Relaxed structures from a DFT study of an adlayer of CN on Co/Si-terminated CoSi2(110)

They can include metastable forms and reference structures, such as a clean host or a free molecule. Learned potentials proposed many of the starting structures, and made any amorphous part.

A slab (C14Co30N14Si60), relaxed in rev-vdW-DF2 with the first 54 atoms held:
118
Lattice="11.3475 0 0 -3.7825 10.6985 0 0 0 25" pbc="T T F"
Co 0 0 6
Si 6.935 0.446 6
Si 9.456 1.337 6
Co 5.043 1.783 6
Si 0.63 2.229 6
Si 3.152 3.12 6
Co -1.261 3.566 6
Si 5.674 4.012 6
Si 8.195 4.904 6
Co 3.783 5.349 6
Si -0.63 5.795 6
Si 1.891 6.687 6
Co -2.522 7.132 6
Si 4.413 7.578 6
Si 6.935 8.47 6
Co 2.522 8.915 6
Si -1.891 9.361 6
Si 0.63 10.253 6
Si 1.261 0.446 7.891
Co 8.195 0.892 7.891
Si 3.783 1.337 7.891
Si 6.304 2.229 7.891
Co 1.891 2.675 7.891
Si 8.826 3.12 7.891
Si 0 4.012 7.891
Co 6.935 4.458 7.891
Si 2.522 4.904 7.891
Si 5.043 5.795 7.891
Co 0.63 6.241 7.891
Si 7.565 6.687 7.891
Si -1.261 7.578 7.891
Co 5.674 8.024 7.891
Si 1.261 8.47 7.891
Si 3.782 9.361 7.891
Co -0.63 9.807 7.891
Si 6.304 10.253 7.891
Co 0 0 9.783
Si 6.935 0.446 9.783
Si 9.456 1.337 9.783
Co 5.043 1.783 9.783
Si 0.63 2.229 9.783
Si 3.152 3.12 9.783
Co -1.261 3.566 9.783
Si 5.674 4.012 9.783
Si 8.195 4.904 9.783
Co 3.783 5.349 9.783
Si -0.63 5.795 9.783
Si 1.891 6.687 9.783
Co -2.522 7.132 9.783
Si 4.413 7.578 9.783
Si 6.935 8.47 9.783
Co 2.522 8.915 9.783
Si -1.891 9.361 9.783
Si 0.63 10.253 9.783
Si 3.728 1.291 11.532
Si 1.242 0.455 11.622
Si 6.297 2.235 11.638
Si 8.836 3.12 11.606
Si 2.528 4.938 11.622
Si -1.254 7.571 11.606
Si 3.767 9.387 11.628
Si 6.327 10.214 11.645
Co 1.869 2.685 11.7
Si -0.025 4.026 11.685
Si 5.036 5.79 11.666
Si 7.572 6.707 11.673
Si 1.284 8.491 11.688
Co 8.222 0.903 11.751
Co 6.939 4.454 11.75
Co 0.651 6.243 11.777
Co 5.667 8.018 11.815
Co -0.655 9.778 11.76
Si 3.337 3.182 13.244
Si 9.682 1.365 13.326
Co 4.915 1.752 13.404
Si 8.271 4.955 13.39
Si 0.717 10.306 13.444
Si -0.661 5.781 13.469
Co 2.551 8.961 13.526
Si -1.914 9.265 13.519
Co -3.769 10.697 13.519
Si 5.67 3.97 13.632
Co 3.782 5.354 13.621
Si 1.93 6.788 13.577
Co -2.434 7.115 13.573
Si 4.385 7.57 13.555
Si 7.018 8.484 13.615
Si 6.955 0.9 13.719
Si 0.741 2.483 13.665
Co 10.025 3.512 13.719
C 8.599 2.845 14.598
C 2.571 4.489 14.645
C 3.817 10.136 14.629
N 1.319 1.137 14.719
N 4.242 9.008 14.714
C -2.075 10.697 14.725
N 1.741 3.626 14.784
N 7.65 2.172 14.882
C 10.153 0.369 15.013
C 8.039 5.874 15.019
C -1.458 7.875 15.009
C 4.191 1.654 15.12
C -0.519 4.912 15.101
C 4.635 6.279 15.062
C 1.077 9.609 15.122
C 1.557 6.684 15.399
C 5.934 3.878 15.461
C 6.841 8.44 15.456
N -0.708 4.085 15.928
N 9.793 0.65 16.098
N -1.04 8.148 16.074
N 1.648 9.422 16.132
N 3.707 1.604 16.189
N 7.98 5.806 16.192
N 4.866 6.587 16.175
N 5.945 3.759 16.622
N 1.523 6.517 16.555
N 7.002 8.571 16.605

A slab (C14Co30N14Si60), relaxed in rev-vdW-DF2 with the first 54 atoms held:
118
Lattice="11.3475 0 0 -3.7825 10.6985 0 0 0 25" pbc="T T F"
Co 0 0 6
Si 6.935 0.446 6
Si 9.456 1.337 6
Co 5.043 1.783 6
Si 0.63 2.229 6
Si 3.152 3.12 6
Co -1.261 3.566 6
Si 5.674 4.012 6
Si 8.195 4.904 6
Co 3.783 5.349 6
Si -0.63 5.795 6
Si 1.891 6.687 6
Co -2.522 7.132 6
Si 4.413 7.578 6
Si 6.935 8.47 6
Co 2.522 8.915 6
Si -1.891 9.361 6
Si 0.63 10.253 6
Si 1.261 0.446 7.891
Co 8.195 0.892 7.891
Si 3.783 1.337 7.891
Si 6.304 2.229 7.891
Co 1.891 2.675 7.891
Si 8.826 3.12 7.891
Si 0 4.012 7.891
Co 6.935 4.458 7.891
Si 2.522 4.904 7.891
Si 5.043 5.795 7.891
Co 0.63 6.241 7.891
Si 7.565 6.687 7.891
Si -1.261 7.578 7.891
Co 5.674 8.024 7.891
Si 1.261 8.47 7.891
Si 3.782 9.361 7.891
Co -0.63 9.807 7.891
Si 6.304 10.253 7.891
Co 0 0 9.783
Si 6.935 0.446 9.783
Si 9.456 1.337 9.783
Co 5.043 1.783 9.783
Si 0.63 2.229 9.783
Si 3.152 3.12 9.783
Co -1.261 3.566 9.783
Si 5.674 4.012 9.783
Si 8.195 4.904 9.783
Co 3.783 5.349 9.783
Si -0.63 5.795 9.783
Si 1.891 6.687 9.783
Co -2.522 7.132 9.783
Si 4.413 7.578 9.783
Si 6.935 8.47 9.783
Co 2.522 8.915 9.783
Si -1.891 9.361 9.783
Si 0.63 10.253 9.783
Si 3.737 1.3 11.531
Si 1.284 0.457 11.564
Si 6.296 2.235 11.642
Si 8.845 3.106 11.626
Si 2.522 4.937 11.621
Si -1.252 7.572 11.607
Si 3.766 9.393 11.624
Co 1.858 2.676 11.702
Si -0.027 4.022 11.69
Si 5.024 5.79 11.668
Si 7.57 6.691 11.655
Si 1.291 8.493 11.688
Si 6.329 10.229 11.666
Co 8.227 0.9 11.781
Co 6.927 4.457 11.752
Co 0.654 6.248 11.776
Co 5.656 8.013 11.787
Co -0.641 9.78 11.769
Si 3.308 3.192 13.255
Co 4.889 1.764 13.412
Si 8.245 4.955 13.403
Co -3.611 10.676 13.409
Si 9.717 1.292 13.454
Si -0.662 5.766 13.463
Si 4.381 7.596 13.541
Si 7.071 8.5 13.478
Co 2.552 8.981 13.531
Si 0.714 10.32 13.464
Si 5.646 3.983 13.636
Co 3.762 5.372 13.624
Si 1.921 6.807 13.585
Co -2.43 7.1 13.57
Si -1.824 9.234 13.568
Si 6.937 0.92 13.71
Si 0.7 2.455 13.665
Co 10.008 3.52 13.698
C 8.502 2.958 14.537
C 2.549 4.493 14.643
C 3.828 10.173 14.644
N 1.243 1.103 14.74
N 4.258 9.045 14.693
C -2.067 10.688 14.75
N 7.57 2.257 14.813
N 1.735 3.608 14.763
C 8.01 5.926 15.015
C 4.64 6.301 15.041
C -1.444 7.857 15.016
C 4.171 1.651 15.126
C -0.529 4.902 15.097
C 1.098 9.608 15.132
C 9.779 0.77 15.248
C 6.883 8.65 15.305
C 1.556 6.684 15.408
C 5.872 3.922 15.473
N -0.736 4.074 15.918
N 4.939 6.705 16.106
N -1.022 8.081 16.092
N 1.655 9.41 16.147
N 3.695 1.585 16.198
N 7.908 5.877 16.186
N 9.921 0.757 16.409
N 7.091 8.771 16.448
N 5.854 3.824 16.636
N 1.54 6.496 16.562

A slab (C14Co30N14Si60), relaxed in rev-vdW-DF2 with the first 54 atoms held:
118
Lattice="11.3475 0 0 -3.7825 10.6985 0 0 0 25" pbc="T T F"
Co 0 0 6
Si 6.935 0.446 6
Si 9.456 1.337 6
Co 5.043 1.783 6
Si 0.63 2.229 6
Si 3.152 3.12 6
Co -1.261 3.566 6
Si 5.674 4.012 6
Si 8.195 4.904 6
Co 3.783 5.349 6
Si -0.63 5.795 6
Si 1.891 6.687 6
Co -2.522 7.132 6
Si 4.413 7.578 6
Si 6.935 8.47 6
Co 2.522 8.915 6
Si -1.891 9.361 6
Si 0.63 10.253 6
Si 1.261 0.446 7.891
Co 8.195 0.892 7.891
Si 3.783 1.337 7.891
Si 6.304 2.229 7.891
Co 1.891 2.675 7.891
Si 8.826 3.12 7.891
Si 0 4.012 7.891
Co 6.935 4.458 7.891
Si 2.522 4.904 7.891
Si 5.043 5.795 7.891
Co 0.63 6.241 7.891
Si 7.565 6.687 7.891
Si -1.261 7.578 7.891
Co 5.674 8.024 7.891
Si 1.261 8.47 7.891
Si 3.782 9.361 7.891
Co -0.63 9.807 7.891
Si 6.304 10.253 7.891
Co 0 0 9.783
Si 6.935 0.446 9.783
Si 9.456 1.337 9.783
Co 5.043 1.783 9.783
Si 0.63 2.229 9.783
Si 3.152 3.12 9.783
Co -1.261 3.566 9.783
Si 5.674 4.012 9.783
Si 8.195 4.904 9.783
Co 3.783 5.349 9.783
Si -0.63 5.795 9.783
Si 1.891 6.687 9.783
Co -2.522 7.132 9.783
Si 4.413 7.578 9.783
Si 6.935 8.47 9.783
Co 2.522 8.915 9.783
Si -1.891 9.361 9.783
Si 0.63 10.253 9.783
Si 1.307 0.449 11.577
Si 3.818 1.311 11.628
Si 6.285 2.226 11.624
Si 8.832 3.154 11.641
Si -0.012 3.993 11.614
Si 2.524 4.904 11.593
Si -1.279 7.59 11.627
Si 1.266 8.451 11.638
Si 6.281 10.249 11.594
Co 1.887 2.684 11.693
Si 5.047 5.778 11.66
Co 0.57 6.202 11.712
Si 7.571 6.712 11.654
Co 8.155 0.915 11.804
Co 7.002 4.494 11.837
Co 5.648 8.013 11.776
Si 3.695 9.381 11.769
Co -0.573 9.817 11.782
Co 0.076 0.066 13.426
Si 9.585 1.371 13.361
Si 0.598 2.322 13.446
Si 3.237 3.054 13.393
Si -0.738 5.721 13.423
Si 1.877 6.59 13.448
Si 6.987 8.54 13.436
Co 5.003 1.834 13.519
Si 5.667 3.948 13.517
Co 3.775 5.319 13.535
Si -1.81 9.404 13.536
Co 8.757 7.248 13.575
Si 4.379 7.519 13.598
Co 2.41 8.677 13.629
Co -1.212 3.546 13.721
Si 8.243 5.024 13.702
Si 0.787 10.319 13.684
Si 6.983 1.232 14.176
C 2.013 5.14 14.614
C 6.293 9.797 14.645
C 1.326 1.155 14.713
C 8.746 3.01 14.704
N 2.497 4.037 14.737
C -1.048 8.101 14.699
N 1.678 0.004 14.825
N -0.748 6.933 14.783
C 3.098 9.781 14.789
N 9.812 0.262 14.853
C 4.982 5.261 14.896
N 7.755 2.506 15.164
C 7.846 7.717 15.213
C 1.853 7.788 15.216
C 4.623 2.057 15.329
C -0.259 3.631 15.342
N 5.861 4.651 15.433
C 4.813 7.752 15.402
C 0.301 10.086 15.487
N 3.447 10.693 15.484
C 8.278 5.169 15.574
N 1.702 7.325 16.286
N 7.761 8.176 16.292
N 4.372 2.304 16.448
N 0.173 3.608 16.432
N 4.876 7.861 16.564
N 0.117 9.934 16.631
N 8.635 5.233 16.687

A slab (C14Co30N14Si60), relaxed in rev-vdW-DF2 with the first 54 atoms held:
118
Lattice="11.3475 0 0 -3.7825 10.6985 0 0 0 25" pbc="T T F"
Co 0 0 6
Si 6.935 0.446 6
Si 9.456 1.337 6
Co 5.043 1.783 6
Si 0.63 2.229 6
Si 3.152 3.12 6
Co -1.261 3.566 6
Si 5.674 4.012 6
Si 8.195 4.904 6
Co 3.783 5.349 6
Si -0.63 5.795 6
Si 1.891 6.687 6
Co -2.522 7.132 6
Si 4.413 7.578 6
Si 6.935 8.47 6
Co 2.522 8.915 6
Si -1.891 9.361 6
Si 0.63 10.253 6
Si 1.261 0.446 7.891
Co 8.195 0.892 7.891
Si 3.783 1.337 7.891
Si 6.304 2.229 7.891
Co 1.891 2.675 7.891
Si 8.826 3.12 7.891
Si 0 4.012 7.891
Co 6.935 4.458 7.891
Si 2.522 4.904 7.891
Si 5.043 5.795 7.891
Co 0.63 6.241 7.891
Si 7.565 6.687 7.891
Si -1.261 7.578 7.891
Co 5.674 8.024 7.891
Si 1.261 8.47 7.891
Si 3.782 9.361 7.891
Co -0.63 9.807 7.891
Si 6.304 10.253 7.891
Co 0 0 9.783
Si 6.935 0.446 9.783
Si 9.456 1.337 9.783
Co 5.043 1.783 9.783
Si 0.63 2.229 9.783
Si 3.152 3.12 9.783
Co -1.261 3.566 9.783
Si 5.674 4.012 9.783
Si 8.195 4.904 9.783
Co 3.783 5.349 9.783
Si -0.63 5.795 9.783
Si 1.891 6.687 9.783
Co -2.522 7.132 9.783
Si 4.413 7.578 9.783
Si 6.935 8.47 9.783
Co 2.522 8.915 9.783
Si -1.891 9.361 9.783
Si 0.63 10.253 9.783
Si 3.736 1.299 11.531
Si 1.283 0.456 11.567
Si 6.298 2.234 11.641
Si 8.845 3.107 11.625
Si 2.523 4.936 11.62
Si -1.251 7.571 11.606
Si 3.765 9.394 11.625
Co 1.859 2.678 11.699
Si -0.028 4.022 11.688
Si 5.025 5.79 11.667
Si 7.57 6.693 11.656
Si 1.287 8.489 11.683
Si 6.33 10.233 11.671
Co 8.232 0.902 11.793
Co 6.928 4.457 11.751
Co 0.652 6.244 11.774
Co 5.656 8.016 11.788
Co -0.642 9.778 11.764
Si 3.311 3.19 13.251
Co 4.893 1.764 13.411
Si 8.246 4.957 13.403
Co -3.611 10.681 13.412
Si 9.718 1.308 13.47
Si -0.661 5.77 13.464
Si 4.38 7.596 13.541
Si 7.07 8.5 13.482
Co 2.542 8.965 13.524
Si 0.718 10.319 13.456
Si 5.648 3.981 13.637
Co 3.766 5.37 13.624
Si 1.918 6.796 13.584
Co -2.43 7.102 13.57
Si -1.825 9.235 13.564
Si 6.936 0.933 13.722
Si 0.703 2.456 13.657
Co 10.012 3.525 13.693
C 8.512 2.963 14.536
C 2.551 4.492 14.64
C 3.784 10.161 14.629
N 1.257 1.108 14.733
N 4.239 9.043 14.697
C -2.06 10.69 14.745
N 7.589 2.256 14.83
N 1.734 3.61 14.759
C 8.011 5.923 15.017
C 4.643 6.299 15.039
C -1.445 7.86 15.016
N 9.801 0.714 15.141
C 4.178 1.657 15.128
C -0.528 4.902 15.099
C 1.087 9.607 15.128
C 6.883 8.637 15.312
C 1.557 6.681 15.409
C 5.881 3.922 15.474
N -0.733 4.062 15.91
N 4.944 6.705 16.103
N -1.03 8.081 16.096
N 3.7 1.597 16.199
N 7.914 5.882 16.189
N 1.628 9.421 16.154
C 9.903 0.726 16.332
N 7.088 8.793 16.452
N 5.87 3.825 16.636
N 1.542 6.5 16.564

A slab (C16Co30N16Si60), relaxed in rev-vdW-DF2 with the first 54 atoms held:
122
Lattice="11.3475 0 0 -3.7825 10.6985 0 0 0 25" pbc="T T F"
Co 0 0 6
Si 6.935 0.446 6
Si 9.456 1.337 6
Co 5.043 1.783 6
Si 0.63 2.229 6
Si 3.152 3.12 6
Co -1.261 3.566 6
Si 5.674 4.012 6
Si 8.195 4.904 6
Co 3.783 5.349 6
Si -0.63 5.795 6
Si 1.891 6.687 6
Co -2.522 7.132 6
Si 4.413 7.578 6
Si 6.935 8.47 6
Co 2.522 8.915 6
Si -1.891 9.361 6
Si 0.63 10.253 6
Si 1.261 0.446 7.891
Co 8.195 0.892 7.891
Si 3.783 1.337 7.891
Si 6.304 2.229 7.891
Co 1.891 2.675 7.891
Si 8.826 3.12 7.891
Si 0 4.012 7.891
Co 6.935 4.458 7.891
Si 2.522 4.904 7.891
Si 5.043 5.795 7.891
Co 0.63 6.241 7.891
Si 7.565 6.687 7.891
Si -1.261 7.578 7.891
Co 5.674 8.024 7.891
Si 1.261 8.47 7.891
Si 3.782 9.361 7.891
Co -0.63 9.807 7.891
Si 6.304 10.253 7.891
Co 0 0 9.783
Si 6.935 0.446 9.783
Si 9.456 1.337 9.783
Co 5.043 1.783 9.783
Si 0.63 2.229 9.783
Si 3.152 3.12 9.783
Co -1.261 3.566 9.783
Si 5.674 4.012 9.783
Si 8.195 4.904 9.783
Co 3.783 5.349 9.783
Si -0.63 5.795 9.783
Si 1.891 6.687 9.783
Co -2.522 7.132 9.783
Si 4.413 7.578 9.783
Si 6.935 8.47 9.783
Co 2.522 8.915 9.783
Si -1.891 9.361 9.783
Si 0.63 10.253 9.783
Si 1.236 0.469 11.633
Si 3.806 1.333 11.635
Si 6.304 2.238 11.6
Si 2.525 4.892 11.607
Si 5.036 5.804 11.61
Si 7.569 6.671 11.608
Si -1.261 7.588 11.6
Si 6.297 10.239 11.595
Co 8.192 0.892 11.742
Si 8.85 3.148 11.699
Si 0.008 3.976 11.681
Co 6.964 4.48 11.75
Si 1.254 8.517 11.684
Si 3.762 9.33 11.701
Co 1.901 2.65 11.785
Co 0.627 6.247 11.754
Co 5.646 7.993 11.753
Co -0.633 9.844 11.753
Si 5.625 4.1 13.442
Si -1.99 9.413 13.427
Si 6.856 0.397 13.47
Si 9.536 1.379 13.465
Co 5.026 1.823 13.519
Si 3.224 3.065 13.502
Co 3.827 5.359 13.494
Si -0.687 5.734 13.49
Si 1.958 6.768 13.46
Co 8.79 7.111 13.482
Si 6.983 8.356 13.45
Co 7.573 10.639 13.517
Si 8.257 4.9 13.62
Si 4.371 7.564 13.635
Si 0.614 10.328 13.632
Si 0.655 2.128 13.655
Co -1.192 3.529 13.665
Co 2.475 8.935 13.685
N 6.99 1.83 14.596
C 6.492 2.923 14.58
C 2.044 5.306 14.6
C -1.189 8.235 14.593
C 6.114 9.548 14.577
N 5.62 10.644 14.589
N 2.487 4.197 14.707
N -0.728 7.131 14.688
C 4.943 5.218 15.039
C 7.684 7.276 15.037
C -0.455 4.514 15.12
C 4.137 2.077 15.179
C 9.553 2.513 15.178
C 1.83 7.931 15.179
C 3.058 9.97 15.192
C -2.9 10.333 15.176
C 1.124 2.235 15.443
C 7.904 4.619 15.426
C 4.746 7.862 15.438
C 0.121 10.123 15.41
N 9.398 2.022 16.235
N -0.144 4.943 16.172
N 5.151 5.095 16.19
N 1.614 7.449 16.23
N 7.503 7.358 16.197
N 3.207 10.461 16.249
N 4.098 2.306 16.33
N -2.833 10.044 16.312
N 1.261 2.329 16.597
N 7.858 4.477 16.586
N 4.819 8.025 16.594
N -0.032 9.978 16.56

A slab (C16Co30N16Si60), relaxed in rev-vdW-DF2 with the first 54 atoms held:
122
Lattice="11.3475 0 0 -3.7825 10.6985 0 0 0 25" pbc="T T F"
Co 0 0 6
Si 6.935 0.446 6
Si 9.456 1.337 6
Co 5.043 1.783 6
Si 0.63 2.229 6
Si 3.152 3.12 6
Co -1.261 3.566 6
Si 5.674 4.012 6
Si 8.195 4.904 6
Co 3.783 5.349 6
Si -0.63 5.795 6
Si 1.891 6.687 6
Co -2.522 7.132 6
Si 4.413 7.578 6
Si 6.935 8.47 6
Co 2.522 8.915 6
Si -1.891 9.361 6
Si 0.63 10.253 6
Si 1.261 0.446 7.891
Co 8.195 0.892 7.891
Si 3.783 1.337 7.891
Si 6.304 2.229 7.891
Co 1.891 2.675 7.891
Si 8.826 3.12 7.891
Si 0 4.012 7.891
Co 6.935 4.458 7.891
Si 2.522 4.904 7.891
Si 5.043 5.795 7.891
Co 0.63 6.241 7.891
Si 7.565 6.687 7.891
Si -1.261 7.578 7.891
Co 5.674 8.024 7.891
Si 1.261 8.47 7.891
Si 3.782 9.361 7.891
Co -0.63 9.807 7.891
Si 6.304 10.253 7.891
Co 0 0 9.783
Si 6.935 0.446 9.783
Si 9.456 1.337 9.783
Co 5.043 1.783 9.783
Si 0.63 2.229 9.783
Si 3.152 3.12 9.783
Co -1.261 3.566 9.783
Si 5.674 4.012 9.783
Si 8.195 4.904 9.783
Co 3.783 5.349 9.783
Si -0.63 5.795 9.783
Si 1.891 6.687 9.783
Co -2.522 7.132 9.783
Si 4.413 7.578 9.783
Si 6.935 8.47 9.783
Co 2.522 8.915 9.783
Si -1.891 9.361 9.783
Si 0.63 10.253 9.783
Si 1.245 0.461 11.619
Si 3.799 1.321 11.619
Si 6.309 2.239 11.599
Si 2.518 4.894 11.6
Si 5.028 5.811 11.617
Si 7.58 6.672 11.618
Si -1.257 7.586 11.6
Si 6.3 10.243 11.599
Si 8.836 3.155 11.695
Si -0.008 3.977 11.694
Si 1.269 8.504 11.694
Si 3.772 9.327 11.695
Co 8.195 0.892 11.757
Co 1.884 2.644 11.755
Co 6.945 4.488 11.753
Co 0.63 6.24 11.761
Co 5.663 7.994 11.754
Co -0.622 9.837 11.754
Si 3.234 3.035 13.443
Si 5.597 4.099 13.443
Si 7.01 8.381 13.445
Si -1.972 9.444 13.441
Si 6.866 0.395 13.483
Si 9.525 1.389 13.482
Co 5.023 1.798 13.502
Co 3.807 5.339 13.5
Si -0.698 5.742 13.488
Si 1.959 6.738 13.487
Co 8.802 7.143 13.499
Co -3.761 10.683 13.501
Si 0.617 2.182 13.63
Si 8.215 4.943 13.627
Si 4.393 7.538 13.629
Si 0.645 10.299 13.628
Co -1.256 3.563 13.671
Co 2.518 8.917 13.669
N 6.921 1.823 14.631
C 6.433 2.919 14.59
C 2.405 4.215 14.593
N 1.921 5.312 14.64
N -0.66 7.168 14.64
C -1.143 8.265 14.593
C 6.175 9.565 14.591
N 5.689 10.661 14.63
C 4.044 2.018 15.119
C 4.803 5.128 15.109
C 7.802 7.357 15.108
C -2.783 10.463 15.119
C 9.468 2.546 15.171
C -0.624 4.578 15.167
C 1.886 7.901 15.166
C 3.142 9.937 15.168
C 1.057 2.423 15.421
C 7.786 4.694 15.42
C 4.823 7.789 15.422
C 0.205 10.058 15.419
N 9.281 2.081 16.234
N -0.428 5.038 16.231
N 1.692 7.444 16.232
N 3.328 10.4 16.232
N 3.934 2.196 16.276
N 4.927 4.962 16.265
N 7.685 7.519 16.266
N -2.671 10.285 16.275
N 1.174 2.576 16.575
N 7.679 4.54 16.575
N 4.931 7.943 16.576
N 0.09 9.906 16.573

A slab (C16Co30N16Si60), relaxed in rev-vdW-DF2 with the first 54 atoms held:
122
Lattice="11.3475 0 0 -3.7825 10.6985 0 0 0 25" pbc="T T F"
Co 0 0 6
Si 6.935 0.446 6
Si 9.456 1.337 6
Co 5.043 1.783 6
Si 0.63 2.229 6
Si 3.152 3.12 6
Co -1.261 3.566 6
Si 5.674 4.012 6
Si 8.195 4.904 6
Co 3.783 5.349 6
Si -0.63 5.795 6
Si 1.891 6.687 6
Co -2.522 7.132 6
Si 4.413 7.578 6
Si 6.935 8.47 6
Co 2.522 8.915 6
Si -1.891 9.361 6
Si 0.63 10.253 6
Si 1.261 0.446 7.891
Co 8.195 0.892 7.891
Si 3.783 1.337 7.891
Si 6.304 2.229 7.891
Co 1.891 2.675 7.891
Si 8.826 3.12 7.891
Si 0 4.012 7.891
Co 6.935 4.458 7.891
Si 2.522 4.904 7.891
Si 5.043 5.795 7.891
Co 0.63 6.241 7.891
Si 7.565 6.687 7.891
Si -1.261 7.578 7.891
Co 5.674 8.024 7.891
Si 1.261 8.47 7.891
Si 3.782 9.361 7.891
Co -0.63 9.807 7.891
Si 6.304 10.253 7.891
Co 0 0 9.783
Si 6.935 0.446 9.783
Si 9.456 1.337 9.783
Co 5.043 1.783 9.783
Si 0.63 2.229 9.783
Si 3.152 3.12 9.783
Co -1.261 3.566 9.783
Si 5.674 4.012 9.783
Si 8.195 4.904 9.783
Co 3.783 5.349 9.783
Si -0.63 5.795 9.783
Si 1.891 6.687 9.783
Co -2.522 7.132 9.783
Si 4.413 7.578 9.783
Si 6.935 8.47 9.783
Co 2.522 8.915 9.783
Si -1.891 9.361 9.783
Si 0.63 10.253 9.783
Si 1.239 0.464 11.624
Si 3.804 1.319 11.624
Si 6.309 2.239 11.596
Si 2.52 4.897 11.604
Si 5.035 5.808 11.613
Si 7.573 6.674 11.613
Si -1.259 7.584 11.604
Si 6.299 10.242 11.596
Co 8.195 0.892 11.744
Si 8.843 3.153 11.697
Si -0.002 3.977 11.692
Si 1.263 8.504 11.692
Si 3.765 9.328 11.697
Co 1.891 2.643 11.755
Co 6.954 4.485 11.751
Co 0.63 6.241 11.777
Co 5.654 7.997 11.751
Co -0.631 9.839 11.755
Si 3.25 3.049 13.434
Si 5.616 4.109 13.448
Si 6.992 8.373 13.448
Si -1.99 9.433 13.434
Si 6.863 0.396 13.471
Si 9.528 1.387 13.471
Co 5.031 1.814 13.511
Co 3.818 5.354 13.492
Si -0.695 5.741 13.504
Si 1.956 6.74 13.504
Co 8.791 7.128 13.492
Co -3.77 10.668 13.511
Si 0.636 2.162 13.631
Si 8.234 4.924 13.625
Si 4.374 7.558 13.625
Si 0.625 10.319 13.631
Co -1.229 3.546 13.671
Co 2.49 8.935 13.671
N 6.969 1.829 14.602
C 6.471 2.922 14.581
C 2.446 4.221 14.603
C -1.185 8.26 14.603
C 6.136 9.559 14.581
N 5.639 10.652 14.602
N 1.975 5.322 14.674
N -0.714 7.159 14.674
C 4.879 5.167 15.072
C 7.73 7.315 15.072
C 4.124 2.06 15.159
C 9.521 2.522 15.179
C -0.568 4.555 15.157
C 1.828 7.927 15.157
C 3.087 9.959 15.179
C -2.863 10.422 15.159
C 1.114 2.37 15.414
C 7.839 4.647 15.424
C 4.769 7.834 15.424
C 0.146 10.112 15.414
N 9.36 2.042 16.24
N -0.344 4.995 16.224
N 5.029 5.046 16.232
N 7.579 7.436 16.232
N 1.605 7.487 16.224
N 3.248 10.439 16.24
N 4.041 2.284 16.309
N -2.781 10.198 16.309
N 1.255 2.51 16.566
N 7.753 4.49 16.58
N 4.856 7.992 16.58
N 0.006 9.972 16.566

A slab (C16Co30N16Si60), relaxed in rev-vdW-DF2 with the first 54 atoms held:
122
Lattice="11.3475 0 0 -3.7825 10.6985 0 0 0 25" pbc="T T F"
Co 0 0 6
Si 6.935 0.446 6
Si 9.456 1.337 6
Co 5.043 1.783 6
Si 0.63 2.229 6
Si 3.152 3.12 6
Co -1.261 3.566 6
Si 5.674 4.012 6
Si 8.195 4.904 6
Co 3.783 5.349 6
Si -0.63 5.795 6
Si 1.891 6.687 6
Co -2.522 7.132 6
Si 4.413 7.578 6
Si 6.935 8.47 6
Co 2.522 8.915 6
Si -1.891 9.361 6
Si 0.63 10.253 6
Si 1.261 0.446 7.891
Co 8.195 0.892 7.891
Si 3.783 1.337 7.891
Si 6.304 2.229 7.891
Co 1.891 2.675 7.891
Si 8.826 3.12 7.891
Si 0 4.012 7.891
Co 6.935 4.458 7.891
Si 2.522 4.904 7.891
Si 5.043 5.795 7.891
Co 0.63 6.241 7.891
Si 7.565 6.687 7.891
Si -1.261 7.578 7.891
Co 5.674 8.024 7.891
Si 1.261 8.47 7.891
Si 3.782 9.361 7.891
Co -0.63 9.807 7.891
Si 6.304 10.253 7.891
Co 0 0 9.783
Si 6.935 0.446 9.783
Si 9.456 1.337 9.783
Co 5.043 1.783 9.783
Si 0.63 2.229 9.783
Si 3.152 3.12 9.783
Co -1.261 3.566 9.783
Si 5.674 4.012 9.783
Si 8.195 4.904 9.783
Co 3.783 5.349 9.783
Si -0.63 5.795 9.783
Si 1.891 6.687 9.783
Co -2.522 7.132 9.783
Si 4.413 7.578 9.783
Si 6.935 8.47 9.783
Co 2.522 8.915 9.783
Si -1.891 9.361 9.783
Si 0.63 10.253 9.783
Si 1.229 0.467 11.633
Si 3.818 1.319 11.64
Si 6.31 2.238 11.597
Si 2.51 4.908 11.601
Si 5.046 5.794 11.62
Si 7.564 6.674 11.604
Si -1.269 7.583 11.614
Si 6.302 10.242 11.593
Co 8.199 0.888 11.723
Co 1.907 2.642 11.75
Si 8.858 3.148 11.703
Si 0.005 3.976 11.69
Co 5.644 8.004 11.734
Si 1.247 8.5 11.683
Si 3.754 9.336 11.686
Co 6.974 4.477 11.762
Co 0.618 6.241 11.802
Co -0.642 9.845 11.757
Si 6.854 0.38 13.439
Si 3.287 3.088 13.399
Co 3.771 5.393 13.442
Si 6.96 8.355 13.449
Si -2.012 9.408 13.419
Si 9.531 1.385 13.46
Si 5.673 4.126 13.495
Si -0.692 5.735 13.539
Si 1.925 6.75 13.54
Co 8.764 7.103 13.492
Co 7.564 10.636 13.536
Co 5.049 1.861 13.56
Si 0.673 2.125 13.634
Si 8.274 4.885 13.634
Si 4.313 7.605 13.553
Si 0.585 10.37 13.64
Co -1.179 3.515 13.682
Co 2.428 8.972 13.667
C 6.6 2.885 14.547
N 7.083 1.784 14.554
C 2.52 4.233 14.616
C -1.258 8.244 14.624
C 6.086 9.552 14.564
N 5.573 10.64 14.566
N 2.088 5.347 14.746
N -0.818 7.134 14.738
N 5.186 5.134 14.894
C 7.631 7.258 15.034
C -0.463 4.513 15.147
C 1.701 7.975 15.129
C 9.613 2.489 15.207
C 3.026 9.959 15.2
C -2.995 10.357 15.23
C 4.314 2.159 15.268
C 1.239 2.266 15.393
C 7.914 4.588 15.445
C 4.653 7.794 15.37
C 0.043 10.244 15.407
C 5.067 5.139 16.102
N -0.195 4.921 16.218
N 7.43 7.332 16.19
N 1.422 7.573 16.199
N 9.484 1.997 16.267
N 3.184 10.434 16.262
N 4.266 2.5 16.391
N -2.946 10.07 16.367
N 1.439 2.372 16.54
N 4.688 7.853 16.538
N 7.784 4.448 16.6
N -0.131 10.15 16.558
